Relaxed structures: R-3m CdCN2(01-12) on P41212 SiO2(001)

4 cells of CdCN2(01-12) on 3 of SiO2(001), with [2-1-10] along [110]; the film is strained by −0.4% and −0.9% in the plane and +1.4% along its normal. The learned potential PET-MAD placed the film on the substrate, for up to three pairs of terminations. DFT then relaxed up to 6 Å on each side of the interface, with the rest of the substrate held and the rest of the film rigid, and the same atoms of each slab alone.

The interface (28 C, 28 Cd, 56 N, 66 O and 33 Si atoms), relaxed in r2SCAN+rVV10:
211
Lattice="4.9536 4.9536 0 -9.9073 4.9536 0 0 0 51.2" pbc="T T F"
O -1.911 1.301 6.607
O -6.864 6.255 6.607
O -1.911 6.255 6.607
Si -8.001 5.896 7.533
Si -3.047 5.896 7.533
Si 1.907 5.896 7.533
O -8.646 4.457 7.833
O -3.693 4.457 7.833
O 1.261 4.457 7.833
O -3.732 1.936 8.604
O 1.221 1.936 8.604
O -3.732 6.889 8.604
Si -3.45 3.454 9.08
Si 1.504 3.454 9.08
Si -3.45 8.407 9.08
O -6.868 3.633 9.552
O -1.915 3.633 9.552
O 3.039 3.633 9.552
O -4.394 3.786 10.34
O 0.56 3.786 10.34
O -4.394 8.74 10.34
Si -5.921 3.989 10.808
Si -0.968 3.989 10.808
Si 3.986 3.989 10.808
O -6.139 5.525 11.251
O -1.185 5.525 11.251
O 3.769 5.525 11.251
O -1.302 3.046 12.072
O -6.256 7.999 12.072
O -1.302 7.999 12.072
Si -1.513 1.512 12.522
Si -6.466 6.466 12.522
Si -1.513 6.466 12.522
O -7.999 6.256 12.972
O -3.046 6.256 12.972
O 1.908 6.256 12.972
O -0.569 1.174 13.786
O -5.523 6.128 13.786
O -0.569 6.128 13.786
Si 0.964 0.964 14.236
Si -3.989 5.918 14.236
Si 0.964 5.918 14.236
O -8.733 4.385 14.686
O -3.779 4.385 14.686
O 1.174 4.385 14.686
O -3.651 1.908 15.5
O 1.302 1.908 15.5
O -3.651 6.862 15.5
Si -3.441 3.441 15.95
Si 1.512 3.441 15.95
Si -3.441 8.395 15.95
O -6.862 3.651 16.399
O -1.908 3.651 16.399
O 3.046 3.651 16.399
O -4.385 3.779 17.213
O 0.569 3.779 17.213
O -4.385 8.733 17.213
Si -5.918 3.989 17.663
Si -0.964 3.989 17.663
Si 3.989 3.989 17.663
O -6.128 5.523 18.113
O -1.174 5.523 18.113
O 3.779 5.523 18.113
O -1.302 3.046 18.927
O -6.256 7.999 18.927
O -1.302 7.999 18.927
Si -1.513 1.512 19.377
Si -6.466 6.466 19.377
Si -1.513 6.466 19.377
O -8.033 6.268 19.676
O -3.035 6.175 19.864
O 1.926 6.247 19.894
O -0.552 1.212 20.642
O -5.531 6.072 20.641
O -0.576 6.224 20.659
Si -8.905 5.91 20.973
Si -3.995 5.895 21.141
Si 0.931 5.95 21.135
O -8.698 4.362 21.352
O 0.972 4.385 21.537
O -3.747 4.417 21.76
O 1.52 1.881 22.187
O -3.685 6.917 22.345
O -3.679 1.906 22.431
Si 1.548 3.412 22.68
Si -3.44 8.465 22.689
Si -3.509 3.415 23.006
O 3.055 3.869 22.973
O -6.877 3.79 23.164
O -2.02 3.561 23.643
O -0.861 1.207 23.863
O -4.399 8.932 23.896
O 0.605 3.442 24.014
Si 4.005 4.544 24.095
O -4.527 3.699 24.249
Si -0.822 2.736 24.339
Si -6.113 3.358 24.529
O -1.431 6.85 25.025
O 3.472 4.221 25.541
N -6.535 4.464 25.861
N -0.92 2.736 26.079
C -7.425 5.202 26.292
C -1.466 3.566 26.831
N -8.255 5.931 26.811
Cd 2.062 3.194 26.939
N -4.131 6.491 26.9
Cd -0.673 0.523 27.147
Cd -1.915 6.661 27.089
Cd -4.451 4.364 27.173
N 1.82 5.367 27.353
C -4.882 7.3 27.422
C 1.046 6.272 27.454
N -1.998 4.322 27.6
N 0.238 7.207 27.676
N -5.643 8.129 27.912
N -0.777 0.89 29.429
N 1.561 3.197 29.445
N -2.152 6.975 29.507
N -4.555 4.559 29.582
C -1.604 1.635 29.955
C 0.799 4.013 29.954
Cd -2.265 4.685 29.987
Cd -8.468 5.951 30.027
Cd 0.163 7.185 30.005
C -2.897 7.804 30.014
C -5.377 5.324 30.066
Cd -6.029 8.442 30.051
N -2.435 2.365 30.487
N 0.038 4.841 30.465
N -6.215 6.09 30.542
N -3.643 8.645 30.521
N 1.204 1.273 32.306
N -4.988 2.511 32.306
N 3.681 3.75 32.306
N -2.511 4.988 32.306
C 0.384 2.005 32.847
Cd -2.71 2.618 32.848
C -5.808 3.244 32.847
C 2.861 4.482 32.847
Cd -0.233 5.095 32.848
C -3.332 5.72 32.847
Cd -6.425 6.333 32.848
Cd -3.949 8.81 32.848
N -0.436 2.741 33.389
N -6.628 3.979 33.389
N 2.041 5.218 33.389
N -4.151 6.456 33.389
N -2.916 2.916 35.166
N -0.439 5.393 35.166
N -6.631 6.631 35.166
N -4.154 9.108 35.166
Cd -0.638 3.022 35.708
C -3.736 3.648 35.708
Cd -6.83 4.261 35.708
Cd 1.839 5.499 35.708
C -1.259 6.125 35.708
Cd -4.353 6.737 35.708
C -7.451 7.363 35.708
C -4.974 9.84 35.708
N -0.84 0.668 36.249
N 1.637 3.145 36.249
N -4.555 4.384 36.249
N -2.078 6.86 36.249
N -0.843 3.32 38.026
N -7.035 4.559 38.026
N 1.634 5.797 38.026
N -4.558 7.036 38.026
Cd -1.042 0.95 38.568
Cd 1.435 3.427 38.568
C -1.664 4.052 38.568
Cd -4.757 4.665 38.568
C -7.856 5.291 38.568
C 0.813 6.529 38.568
Cd -2.281 7.142 38.568
C -5.379 7.768 38.568
N -2.483 4.788 39.109
N -8.675 6.026 39.109
N -0.006 7.265 39.109
N -6.198 8.503 39.109
N -1.283 1.17 40.915
N 1.194 3.647 40.915
N -4.998 4.885 40.915
N -2.521 7.362 40.915
Cd 0.998 1.36 41.438
C -2.095 1.974 41.361
Cd -5.194 2.599 41.438
Cd 3.474 3.837 41.438
C 0.382 4.451 41.361
Cd -2.718 5.076 41.438
C -5.81 5.689 41.361
C -3.333 8.166 41.361
N -2.902 2.775 41.811
N -0.425 5.251 41.811
N -6.617 6.49 41.811
N -4.141 8.967 41.811
N 0.866 1.491 43.871
N -5.326 2.729 43.871
N 3.343 3.967 43.871
N -2.849 5.206 43.871
C 0.027 2.326 44.241
Cd -3.018 2.892 44.15
C -6.165 3.565 44.241
C 2.504 4.803 44.241
Cd -0.541 5.369 44.15
C -3.689 6.041 44.241
Cd -6.733 6.607 44.15
Cd -4.256 9.084 44.15
N -0.798 3.148 44.588
N -6.99 4.386 44.588
N 1.679 5.625 44.588
N -4.514 6.863 44.588

The strained slab of R-3m CdCN2(01-12) alone (28 C, 28 Cd and 56 N atoms), relaxed in r2SCAN+rVV10:
112
Lattice="4.9536 4.9536 0 -9.9073 4.9536 0 0 0 32" pbc="T T F"
N -0.467 2.83 7.097
N -6.659 4.068 7.097
N 2.01 5.307 7.098
N -4.183 6.545 7.098
C -1.288 3.649 7.467
C -7.48 4.888 7.467
C 1.189 6.126 7.467
C -5.003 7.364 7.467
Cd -0.722 0.607 7.554
Cd 1.755 3.084 7.554
Cd -4.438 4.322 7.555
Cd -1.961 6.799 7.555
N -2.123 4.483 7.852
N -8.315 5.722 7.852
N 0.354 6.96 7.852
N -5.838 8.199 7.852
N -0.851 0.736 9.875
N 1.626 3.213 9.876
N -4.566 4.451 9.876
N -2.089 6.928 9.876
C -1.654 1.537 10.338
C 0.823 4.014 10.338
Cd -2.271 4.629 10.273
C -5.369 5.253 10.338
Cd -8.463 5.868 10.273
Cd 0.206 7.106 10.273
C -2.892 7.729 10.338
Cd -5.986 8.345 10.273
N -2.461 2.342 10.794
N 0.016 4.818 10.794
N -6.176 6.057 10.794
N -3.699 8.534 10.794
N -2.506 4.919 12.598
N -8.698 6.157 12.598
N -0.029 7.396 12.598
N -6.221 8.634 12.598
C 0.389 1.936 13.14
Cd -2.705 2.548 13.14
C -5.803 3.174 13.14
C 2.866 4.412 13.14
Cd -0.228 5.025 13.14
C -3.326 5.651 13.14
Cd -6.42 6.263 13.14
Cd -3.944 8.74 13.14
N -0.43 2.671 13.681
N -6.622 3.91 13.681
N 2.046 5.148 13.681
N -4.146 6.386 13.681
N -2.91 2.846 15.459
N -0.434 5.323 15.459
N -6.626 6.561 15.459
N -4.149 9.038 15.459
Cd -0.633 2.953 16
C -3.731 3.579 16
Cd -6.825 4.191 16
Cd 1.844 5.429 16
C -1.254 6.055 16
Cd -4.348 6.668 16
C -7.446 7.294 16
C -4.969 9.771 16
N -0.835 0.599 16.542
N 1.642 3.076 16.542
N -4.55 4.314 16.542
N -2.073 6.791 16.542
N -0.838 3.251 18.319
N -7.03 4.489 18.319
N 1.639 5.728 18.319
N -4.553 6.966 18.319
Cd -1.037 0.88 18.861
Cd 1.44 3.357 18.861
C -1.658 3.983 18.86
Cd -4.752 4.595 18.861
C -7.85 5.221 18.86
C 0.818 6.46 18.86
Cd -2.276 7.072 18.861
C -5.374 7.698 18.86
N -2.478 4.718 19.402
N -8.67 5.957 19.402
N -0.001 7.195 19.402
N -6.193 8.434 19.402
N -1.278 1.1 21.207
N 1.199 3.577 21.207
N -4.993 4.816 21.207
N -2.516 7.293 21.207
Cd 1.003 1.291 21.73
C -2.09 1.904 21.653
Cd 3.479 3.768 21.73
C 0.387 4.381 21.653
Cd -2.713 5.006 21.73
C -5.805 5.62 21.653
Cd -0.236 7.483 21.73
C -3.328 8.097 21.653
N -2.897 2.705 22.103
N -0.42 5.182 22.103
N -6.612 6.42 22.103
N -4.135 8.897 22.103
N 0.871 1.421 24.164
N 3.348 3.898 24.164
N -2.844 5.136 24.164
N -0.367 7.613 24.164
Cd -3.013 2.822 24.442
Cd -0.536 5.299 24.442
Cd -6.728 6.538 24.442
Cd -4.251 9.015 24.442
C 0.032 2.257 24.533
C -6.16 3.495 24.533
C 2.509 4.734 24.533
C -3.683 5.972 24.533
N -0.793 3.078 24.881
N -6.985 4.317 24.881
N 1.684 5.555 24.881
N -4.508 6.794 24.881

The interface (28 C, 28 Cd, 56 N, 66 O and 33 Si atoms), relaxed in r2SCAN+rVV10:
211
Lattice="4.9536 4.9536 0 -9.9073 4.9536 0 0 0 51.2" pbc="T T F"
O -0.788 1.311 6.868
O -5.742 6.264 6.868
O -0.788 6.264 6.868
Si 0.475 0.944 7.613
Si -4.478 5.897 7.613
Si 0.475 5.897 7.613
O -8.805 4.433 7.78
O -3.851 4.433 7.78
O 1.103 4.433 7.78
O -3.611 1.916 8.549
O 1.343 1.916 8.549
O -3.611 6.87 8.549
Si -3.424 3.457 8.999
Si 1.529 3.457 8.999
Si -3.424 8.41 8.999
O -6.844 3.669 9.436
O -1.89 3.669 9.436
O 3.064 3.669 9.436
O -4.367 3.775 10.278
O 0.586 3.775 10.278
O -4.367 8.728 10.278
Si -5.907 3.99 10.711
Si -0.953 3.99 10.711
Si -5.907 8.944 10.711
O -6.117 5.529 11.149
O -1.163 5.53 11.149
O 3.791 5.529 11.149
O -1.302 3.046 11.969
O -6.256 7.999 11.969
O -1.302 7.999 11.969
Si -1.513 1.512 12.419
Si -6.466 6.466 12.419
Si -1.513 6.466 12.419
O -7.999 6.256 12.869
O -3.046 6.256 12.869
O 1.908 6.256 12.869
O -0.569 1.174 13.683
O -5.523 6.128 13.683
O -0.569 6.128 13.683
Si 0.964 0.964 14.133
Si -3.989 5.918 14.133
Si 0.964 5.918 14.133
O -8.733 4.385 14.583
O -3.779 4.385 14.583
O 1.174 4.385 14.583
O -3.651 1.908 15.397
O 1.302 1.908 15.397
O -3.651 6.862 15.397
Si -3.441 3.441 15.847
Si 1.512 3.441 15.847
Si -3.441 8.395 15.847
O -6.862 3.651 16.296
O -1.908 3.651 16.296
O 3.046 3.651 16.296
O -4.385 3.779 17.11
O 0.569 3.779 17.11
O -4.385 8.733 17.11
Si -5.918 3.989 17.56
Si -0.964 3.989 17.56
Si 3.989 3.989 17.56
O -6.128 5.523 18.01
O -1.174 5.523 18.01
O 3.779 5.523 18.01
O -1.302 3.046 18.824
O -6.256 7.999 18.824
O -1.302 7.999 18.824
Si -1.513 1.512 19.274
Si -6.466 6.466 19.274
Si -1.513 6.466 19.274
O -7.995 6.247 19.736
O -3.05 6.168 19.661
O 1.899 6.358 19.75
O -0.594 1.134 20.527
O -5.49 6.11 20.535
O -0.589 6.171 20.559
Si 0.935 0.935 20.971
Si -3.944 5.885 20.972
Si 0.951 5.984 21.003
O 1.188 4.416 21.319
O -3.83 9.312 21.419
O -3.721 4.391 21.558
O 1.205 1.9 22.227
O -3.447 6.863 22.152
O -3.727 1.928 22.327
Si 1.546 3.446 22.55
Si -3.41 8.381 22.663
Si -3.447 3.439 22.844
O 3.126 3.518 22.849
O -6.888 3.866 23.136
O -1.937 3.467 23.416
O 0.674 3.875 23.832
O -5.866 6.214 23.85
O -4.423 8.486 23.924
O -4.458 3.918 24.063
Si -5.918 7.839 24.078
Si -5.918 4.639 24.152
Si -0.819 4.118 24.421
O -1.151 5.59 24.83
O -6.538 8.272 25.468
N -6.515 4.402 25.788
N -0.669 3.068 25.888
C -7.492 5.064 26.23
N -3.934 6.379 26.524
Cd 1.564 3.125 26.645
Cd -1.773 6.635 26.582
N -8.408 5.687 26.695
C -1.386 3.536 26.811
Cd 4.205 5.077 26.762
N 1.991 5.429 26.757
Cd -4.378 4.303 27.03
C 1.161 6.256 27.018
C -4.543 7.226 27.194
N 0.276 7.08 27.346
N -2.083 4.044 27.634
N -5.129 8.089 27.802
N 1.562 3.163 29.009
N -0.84 0.795 29.159
N -4.627 4.503 29.342
N -2.113 6.933 29.271
C 0.825 3.96 29.609
C -1.647 1.546 29.709
Cd -8.532 5.891 29.747
Cd 0.17 7.112 29.729
Cd -2.289 4.671 29.798
C -5.446 5.286 29.803
C -2.839 7.762 29.808
Cd -6.01 8.375 29.788
N 0.103 4.749 30.207
N -2.462 2.287 30.255
N -6.268 6.075 30.267
N -3.574 8.599 30.336
N 1.201 1.221 32.053
N 3.678 3.697 32.053
N -2.514 4.936 32.053
N -0.037 7.413 32.053
C 0.381 1.953 32.594
Cd -2.713 2.565 32.595
C -5.811 3.191 32.594
C 2.858 4.43 32.594
Cd -0.236 5.042 32.595
C -3.334 5.668 32.594
Cd -6.428 6.28 32.595
Cd -3.952 8.757 32.595
N -0.438 2.688 33.136
N -6.63 3.927 33.136
N 2.038 5.165 33.136
N -4.154 6.404 33.136
N -2.918 2.863 34.913
N -0.442 5.34 34.913
N -6.634 6.579 34.913
N -4.157 9.056 34.913
Cd -0.641 2.97 35.455
C -3.739 3.596 35.455
Cd -6.833 4.208 35.455
Cd 1.836 5.447 35.455
C -1.262 6.072 35.455
Cd -4.356 6.685 35.455
C -7.454 7.311 35.455
C -4.977 9.788 35.455
N -0.843 0.616 35.996
N 1.634 3.093 35.996
N -4.558 4.331 35.996
N -2.081 6.808 35.996
N -0.846 3.268 37.774
N -7.038 4.506 37.774
N 1.631 5.745 37.774
N -4.561 6.983 37.774
Cd -1.045 0.897 38.316
Cd 1.432 3.374 38.316
C -1.666 4 38.315
Cd -4.76 4.612 38.316
C -7.859 5.238 38.315
C 0.81 6.477 38.315
Cd -2.284 7.089 38.316
C -5.382 7.715 38.315
N -2.486 4.736 38.857
N -8.678 5.974 38.857
N -0.009 7.212 38.857
N -6.201 8.451 38.857
N -1.286 1.117 40.662
N 1.191 3.594 40.662
N -5.001 4.833 40.662
N -2.524 7.31 40.662
C -2.098 1.921 41.108
C 0.379 4.398 41.108
C -5.813 5.637 41.108
C -3.336 8.114 41.108
Cd 0.995 1.308 41.185
Cd 3.471 3.785 41.185
Cd -2.72 5.023 41.185
Cd -0.244 7.5 41.185
N -2.905 2.722 41.558
N -0.428 5.199 41.558
N -6.62 6.437 41.558
N -4.143 8.914 41.558
N 0.863 1.438 43.618
N -5.329 2.677 43.618
N 3.34 3.915 43.618
N -2.852 5.153 43.618
Cd -3.021 2.84 43.897
Cd -0.544 5.317 43.897
Cd -6.736 6.555 43.897
Cd -4.259 9.032 43.897
C 0.024 2.274 43.988
C -6.168 3.512 43.988
C 2.501 4.751 43.988
C -3.691 5.989 43.988
N -0.801 3.095 44.335
N -6.993 4.334 44.335
N 1.676 5.572 44.335
N -4.516 6.811 44.335
